Relaxed structures from a DFT study of a free-standing (100) film of 6 cation layers cut from antipolar orthorhombic (Pbca) Hf0.5Zr0.5O2; indexed on a 10.0 × 5.2 × 5.1 Å cell, Hf and Zr in alternate planes, bare

They can include metastable forms, forms that only their symmetry keeps from distorting, and reference structures, such as a clean host or a free molecule. Many lattices were held, and may come from another functional. Learned potentials proposed many of the starting structures, and made any amorphous part.

A film (6 Hf, 24 O and 6 Zr atoms), relaxed in r2SCAN+rVV10:
36
Lattice="5.0634 0 0 0 5.2385 0 0 0 28.2" pbc="T T F"
O 2.079 3.459 6.989
O 4.619 4.468 6.997
Zr 3.745 2.975 7.934
Hf 1.207 4.914 8.027
O 2.511 1.202 8.801
O 5.061 1.411 8.804
O 0.052 3.907 9.41
O 2.572 3.939 9.411
Zr 3.817 0.229 10.249
Hf 1.292 2.389 10.237
O 0.666 0.67 11.198
O 3.179 1.976 11.177
O 0.685 3.276 11.996
O 3.203 4.611 12.023
Zr 3.833 2.806 12.944
Hf 1.304 5.037 12.949
O 0.013 1.241 13.867
O 2.526 1.363 13.866
O 2.544 3.86 14.334
O 0.031 3.982 14.335
Zr 3.787 0.187 15.257
Hf 1.253 2.418 15.252
O 1.873 0.657 16.205
O 4.417 1.992 16.177
O 1.892 3.29 17.002
O 4.442 4.597 17.023
Zr 3.805 2.849 17.952
Hf 1.266 5.009 17.964
O 2.506 1.289 18.791
O 5.05 1.322 18.79
O 0.049 3.822 19.399
O 2.562 4.032 19.397
Hf 1.352 2.296 20.174
Zr 3.878 0.357 20.267
O 0.481 0.841 21.211
O 3.003 1.85 21.204

A film (6 Hf, 24 O and 6 Zr atoms), relaxed in r2SCAN+rVV10:
36
Lattice="5.0634 0 0 0 5.2385 0 0 0 28.3" pbc="T T F"
O 2.062 3.464 7.023
O 4.602 4.474 7.032
Zr 3.728 2.981 7.968
Hf 1.19 4.919 8.061
O 2.495 1.207 8.834
O 5.045 1.417 8.838
O 0.036 3.912 9.444
O 2.556 3.945 9.445
Zr 3.802 0.234 10.282
Hf 1.277 2.394 10.27
O 0.652 0.674 11.231
O 3.164 1.982 11.21
O 0.671 3.28 12.029
O 3.19 4.616 12.056
Zr 3.819 2.811 12.976
Hf 1.29 5.041 12.981
O 5.061 1.244 13.899
O 2.511 1.368 13.897
O 2.53 3.865 14.366
O 0.018 3.986 14.366
Zr 3.775 0.191 15.289
Hf 1.24 2.421 15.282
O 1.861 0.662 16.239
O 4.405 1.996 16.211
O 1.89 3.289 17.029
O 4.439 4.605 17.049
Zr 3.797 2.854 17.987
Hf 1.264 5.008 17.999
O 0.065 1.327 18.815
O 2.583 1.287 18.826
O 2.489 3.916 19.447
O 5.04 3.937 19.436
Hf 1.22 2.304 20.211
Zr 3.75 0.351 20.309
O 2.133 0.886 21.277
O 4.673 1.811 21.259
